Relaxed structures from a DFT study of NbCl5 adsorbed on bare α-Al2O3(0001)

They can include metastable forms and reference structures, such as a clean host or a free molecule. Learned potentials proposed many of the starting structures, and made any amorphous part.

A slab (Al56Cl5NbO84), relaxed in r2SCAN+rVV10 with the first 35 atoms held:
146
Lattice="12.5758 0 0 -6.2879 10.891 0 0 0 28" pbc="T T F"
Al 0.001 0 5
Al 8.085 1.556 5
Al 3.594 3.112 5
Al -0.897 4.668 5
Al 7.187 6.224 5
Al 2.696 7.78 5
Al -1.796 9.335 5
O 11.002 0.59 5.137
O 1.299 1.069 5.137
O 3.871 1.453 5.137
O 6.511 2.146 5.137
O 9.383 2.625 5.137
O -0.621 3.009 5.137
O 2.019 3.702 5.137
O 4.892 4.181 5.137
O 7.464 4.565 5.137
O -2.472 5.258 5.137
O 0.401 5.737 5.137
O 2.972 6.121 5.137
O 5.612 6.814 5.137
O -4.091 7.293 5.137
O -1.519 7.677 5.137
O 1.121 8.369 5.137
O 3.994 8.848 5.137
O 6.565 9.233 5.137
O -3.37 9.925 5.137
O -0.498 10.404 5.137
O 2.074 10.789 5.137
Al 5.391 1.038 6.002
Al 0.899 2.594 6.002
Al 8.984 4.149 6.002
Al 4.492 5.705 6.002
Al 0.001 7.261 6.002
Al -4.49 8.817 6.002
Al 3.594 10.373 6.002
Al 2.695 0.52 6.276
Al 10.78 2.077 6.284
Al 6.289 3.634 6.281
Al 1.795 5.184 6.285
Al -2.692 6.739 6.284
Al 5.391 8.297 6.284
Al 0.9 9.852 6.283
O 4.271 0.061 7.266
O 6.794 0.56 7.275
O 9.592 0.929 7.282
O -0.212 1.619 7.271
O 2.3 2.115 7.27
O 5.1 2.486 7.27
O 7.864 3.177 7.277
O 10.383 3.674 7.282
O 0.609 4.043 7.271
O 3.378 4.739 7.28
O 5.895 5.234 7.286
O 8.696 5.6 7.284
O -1.113 6.286 7.279
O 1.402 6.787 7.294
O 4.211 7.165 7.29
O 6.972 7.84 7.282
O -3.094 8.338 7.272
O -0.277 8.713 7.291
O 2.496 9.391 7.298
O 4.99 9.884 7.297
O -4.776 10.269 7.273
Al 0.007 0.01 8.161
Al 8.084 1.563 8.157
Al 3.585 3.117 8.161
Al -0.892 4.668 8.181
Al 7.193 6.227 8.179
Al 2.702 7.765 8.168
Al -1.81 9.33 8.161
Al 5.369 1.058 8.559
Al 0.898 2.594 8.58
Al 8.984 4.155 8.586
Al 4.502 5.689 8.617
Al -0.004 7.253 8.618
Al -4.478 8.81 8.58
Al 3.608 10.372 8.617
O 11.2 0.49 9.447
O 2.191 3.582 9.448
O 4.72 4.046 9.443
O 6.587 9.453 9.446
O -0.722 10.323 9.419
O 8.364 0.062 9.476
O 1.119 0.974 9.473
O 3.872 1.646 9.462
O 6.683 2.008 9.474
O 9.19 2.521 9.453
O -0.608 3.215 9.473
O 7.461 4.771 9.481
O -2.3 5.149 9.486
O 0.222 5.625 9.454
O 3.008 6.349 9.488
O 5.767 6.721 9.496
O 8.293 7.195 9.482
O -1.529 7.893 9.454
O 1.355 8.301 9.495
O -3.2 9.803 9.476
O 3.81 8.736 9.593
Al 0.785 9.876 10.294
Al 10.785 2.082 10.446
Al 5.458 8.356 10.4
Al 2.703 0.499 10.471
Al 6.277 3.621 10.47
Al 1.803 5.178 10.465
Al -2.683 6.736 10.495
Al 0.001 0.014 10.739
Al 8.098 1.531 10.734
Al 3.596 3.083 10.721
Al -0.885 4.703 10.775
Al 7.15 6.205 10.767
Al 2.723 7.726 10.761
Al -1.792 9.292 10.758
O 9.616 1.129 11.549
O 3.199 4.602 11.536
O -0.202 8.891 11.514
O 7.005 0.368 11.583
O -0.405 1.518 11.632
O 2.472 1.983 11.605
O 5.117 2.658 11.618
O 7.686 3.054 11.61
O -2.021 3.567 11.607
O 0.629 4.245 11.622
O 6.031 5.096 11.625
O 8.688 5.802 11.629
O -1.256 6.239 11.62
O 1.559 6.672 11.553
O 6.754 7.757 11.586
O -2.924 8.222 11.645
O 5.153 9.784 11.574
O -4.772 10.457 11.611
O -2.165 10.836 11.608
Al 5.431 1.001 11.776
Al 0.903 2.587 11.775
Al 8.975 4.141 11.773
Al -4.504 8.803 11.81
O 4.108 7.21 11.983
Al 0.037 7.278 12.112
Al 4.478 5.485 12.214
O 2.645 9.075 12.235
Al 3.742 10.53 12.215
Nb 3.392 8.04 13.763
Cl 0.74 7.524 14.204
Cl 3.801 5.571 14.333
Cl 5.638 8.236 14.308
Cl 3.564 10.588 14.398
Cl 3.019 8.016 16.098

A slab (Al56Cl5NbO84), relaxed in r2SCAN+rVV10 with the first 35 atoms held:
146
Lattice="12.5758 0 0 -6.2879 10.891 0 0 0 28" pbc="T T F"
Al 0.001 0 5
Al 8.085 1.556 5
Al 3.594 3.112 5
Al -0.897 4.668 5
Al 7.187 6.224 5
Al 2.696 7.78 5
Al -1.796 9.335 5
O 11.002 0.59 5.137
O 1.299 1.069 5.137
O 3.871 1.453 5.137
O 6.511 2.146 5.137
O 9.383 2.625 5.137
O -0.621 3.009 5.137
O 2.019 3.702 5.137
O 4.892 4.181 5.137
O 7.464 4.565 5.137
O -2.472 5.258 5.137
O 0.401 5.737 5.137
O 2.972 6.121 5.137
O 5.612 6.814 5.137
O -4.091 7.293 5.137
O -1.519 7.677 5.137
O 1.121 8.369 5.137
O 3.994 8.848 5.137
O 6.565 9.233 5.137
O -3.37 9.925 5.137
O -0.498 10.404 5.137
O 2.074 10.789 5.137
Al 5.391 1.038 6.002
Al 0.899 2.594 6.002
Al 8.984 4.149 6.002
Al 4.492 5.705 6.002
Al 0.001 7.261 6.002
Al -4.49 8.817 6.002
Al 3.594 10.373 6.002
Al 2.692 0.523 6.281
Al 10.779 2.075 6.284
Al 6.287 3.629 6.283
Al 1.8 5.186 6.284
Al -2.694 6.74 6.281
Al 5.39 8.299 6.288
Al 0.903 9.855 6.276
O 4.263 0.068 7.272
O 6.786 0.561 7.263
O 9.594 0.927 7.263
O -0.217 1.622 7.278
O 2.296 2.122 7.281
O 5.091 2.492 7.279
O 7.863 3.183 7.279
O 10.384 3.68 7.284
O 0.614 4.05 7.282
O 3.378 4.732 7.286
O 5.892 5.222 7.29
O 8.697 5.603 7.292
O -1.111 6.287 7.285
O 1.407 6.778 7.284
O 4.212 7.152 7.288
O 6.98 7.834 7.301
O -3.095 8.337 7.29
O -0.28 8.714 7.266
O 2.489 9.393 7.27
O 4.999 9.894 7.274
O -4.775 10.266 7.287
Al -1.787 9.352 8.137
Al 12.572 0.002 8.17
Al 8.084 1.55 8.15
Al 3.585 3.116 8.182
Al -0.887 4.666 8.17
Al 7.179 6.204 8.175
Al 2.707 7.785 8.18
Al 5.38 1.051 8.581
Al 0.893 2.597 8.59
Al 8.973 4.125 8.618
Al 4.486 5.705 8.6
Al 0.043 7.264 8.588
Al -4.507 8.823 8.607
Al 3.595 10.366 8.585
O 8.359 0.09 9.448
O 6.674 2.036 9.44
O 9.196 2.491 9.418
O -1.505 7.915 9.411
O 1.326 8.265 9.441
O -0.7 10.316 9.435
O 11.172 0.477 9.466
O 1.109 0.975 9.462
O 3.864 1.657 9.48
O -0.626 3.231 9.47
O 2.178 3.6 9.49
O 4.708 4.089 9.492
O 7.496 4.806 9.519
O -2.305 5.165 9.48
O 0.173 5.655 9.507
O 2.975 6.325 9.491
O 5.805 6.699 9.493
O 8.33 7.156 9.521
O 3.822 8.75 9.481
O 6.56 9.437 9.467
O -3.196 9.776 9.51
Al -2.609 6.784 10.204
Al 10.75 2.085 10.449
Al 0.898 9.841 10.433
Al 2.677 0.52 10.478
Al 6.301 3.619 10.486
Al 1.763 5.205 10.503
Al 5.407 8.298 10.488
Al 12.561 0.006 10.739
Al 8.062 1.543 10.703
Al -1.786 9.351 10.712
Al 3.581 3.117 10.766
Al -0.95 4.657 10.778
Al 7.185 6.203 10.778
Al 2.688 7.776 10.762
O 7.683 3.072 11.52
O -0.279 8.883 11.482
O 6.942 0.431 11.577
O 9.582 1.138 11.589
O -0.418 1.534 11.602
O 2.452 2.009 11.626
O 5.1 2.68 11.624
O 10.48 3.561 11.569
O 0.577 4.264 11.641
O 3.179 4.643 11.638
O 1.535 6.692 11.632
O 4.225 7.356 11.626
O 6.863 7.743 11.631
O 2.292 9.305 11.621
O 5.169 9.784 11.633
O -4.779 10.485 11.579
O -2.204 10.826 11.635
O 6.076 5.116 11.651
O -1.357 6.277 11.664
O -2.97 8.068 11.675
Al 5.381 1.024 11.817
Al 0.875 2.602 11.794
Al 4.491 5.697 11.806
Al 3.587 10.377 11.806
O 8.745 5.616 12.091
Al 0.038 7.338 12.127
Al -4.533 8.899 12.099
Al 8.986 3.68 12.436
Nb -2.82 6.646 13.312
Cl -1.501 4.964 14.229
Cl -0.684 7.915 14.172
Cl -3.853 8.896 14.199
Cl 8.723 2.784 14.36
Cl 8.281 6.031 14.992

A slab (Al56Cl5NbO84), relaxed in r2SCAN+rVV10 with the first 35 atoms held:
146
Lattice="12.5758 0 0 -6.2879 10.891 0 0 0 28" pbc="T T F"
Al 0.001 0 5
Al 8.085 1.556 5
Al 3.594 3.112 5
Al -0.897 4.668 5
Al 7.187 6.224 5
Al 2.696 7.78 5
Al -1.796 9.335 5
O 11.002 0.59 5.137
O 1.299 1.069 5.137
O 3.871 1.453 5.137
O 6.511 2.146 5.137
O 9.383 2.625 5.137
O -0.621 3.009 5.137
O 2.019 3.702 5.137
O 4.892 4.181 5.137
O 7.464 4.565 5.137
O -2.472 5.258 5.137
O 0.401 5.737 5.137
O 2.972 6.121 5.137
O 5.612 6.814 5.137
O -4.091 7.293 5.137
O -1.519 7.677 5.137
O 1.121 8.369 5.137
O 3.994 8.848 5.137
O 6.565 9.233 5.137
O -3.37 9.925 5.137
O -0.498 10.404 5.137
O 2.074 10.789 5.137
Al 5.391 1.038 6.002
Al 0.899 2.594 6.002
Al 8.984 4.149 6.002
Al 4.492 5.705 6.002
Al 0.001 7.261 6.002
Al -4.49 8.817 6.002
Al 3.594 10.373 6.002
Al 2.698 0.52 6.281
Al 10.777 2.078 6.277
Al 6.29 3.63 6.284
Al 1.797 5.189 6.284
Al -2.694 6.741 6.287
Al 5.389 8.293 6.281
Al 0.902 9.854 6.283
O 4.275 0.062 7.292
O 6.787 0.55 7.278
O 9.597 0.929 7.264
O -0.219 1.624 7.266
O 2.298 2.118 7.285
O 5.096 2.486 7.284
O 7.876 3.177 7.264
O 10.384 3.682 7.27
O 0.614 4.053 7.284
O 3.373 4.73 7.283
O 5.892 5.225 7.277
O 8.696 5.606 7.274
O -1.112 6.295 7.288
O 1.401 6.783 7.286
O 4.202 7.151 7.281
O 6.973 7.846 7.287
O -3.086 8.351 7.3
O -0.28 8.715 7.29
O 2.484 9.386 7.278
O 4.997 9.882 7.272
O -4.772 10.266 7.29
Al 12.558 0 8.137
Al 8.091 1.558 8.15
Al 3.591 3.122 8.17
Al -0.908 4.676 8.179
Al 7.188 6.219 8.17
Al 2.697 7.77 8.182
Al -1.775 9.339 8.175
Al 5.417 1.041 8.618
Al 0.876 2.628 8.588
Al 8.989 4.153 8.584
Al 4.492 5.699 8.59
Al 0.004 7.256 8.6
Al -4.488 8.8 8.607
Al 3.587 10.357 8.581
O 8.375 0.094 9.44
O 11.18 0.459 9.435
O 1.085 0.963 9.411
O 6.72 2.051 9.418
O 9.218 2.526 9.448
O -0.633 3.24 9.44
O 3.867 1.645 9.48
O 2.204 3.546 9.507
O 4.703 4.066 9.47
O 7.477 4.77 9.466
O -2.3 5.158 9.481
O 0.223 5.637 9.491
O 2.981 6.31 9.49
O 5.789 6.696 9.462
O 8.311 7.186 9.467
O -1.516 7.901 9.493
O 1.293 8.256 9.492
O 3.821 8.741 9.48
O 6.608 9.459 9.51
O -3.174 9.86 9.521
O -0.722 10.312 9.519
Al 2.617 0.572 10.204
Al 10.792 2.081 10.432
Al 6.295 3.599 10.449
Al 1.799 5.148 10.503
Al -2.702 6.757 10.488
Al 5.399 8.282 10.478
Al 0.903 9.871 10.485
Al 12.558 0.001 10.712
Al 8.108 1.542 10.703
Al 7.19 6.208 10.739
Al 3.63 3.072 10.778
Al -0.891 4.663 10.762
Al 2.698 7.766 10.766
Al -1.777 9.345 10.777
O 6.974 0.45 11.52
O -0.366 1.54 11.482
O 9.632 1.129 11.577
O 5.152 2.628 11.568
O 7.699 3.062 11.589
O -2.016 3.556 11.621
O 0.625 4.207 11.632
O 3.206 4.591 11.64
O 6.068 5.095 11.602
O 8.706 5.808 11.633
O -1.296 6.205 11.625
O 1.577 6.655 11.638
O 4.222 7.342 11.626
O 6.786 7.733 11.579
O -2.949 8.295 11.631
O 2.317 9.3 11.624
O 5.203 9.793 11.635
O 2.43 1.91 11.664
O -0.28 8.927 11.651
O -4.602 10.509 11.675
Al 8.983 4.141 11.805
Al 4.497 5.68 11.794
Al 0.009 7.264 11.805
Al 3.611 10.371 11.817
O 4.239 0.098 12.091
Al 0.814 2.587 12.127
Al -4.54 8.739 12.099
Al 5.795 1.274 12.435
Nb 2.842 0.46 13.312
Cl 0.675 1.674 14.172
Cl 3.639 2.444 14.229
Cl -4.877 9.33 14.199
Cl 6.703 1.494 14.359
Cl -2.178 10.382 14.994
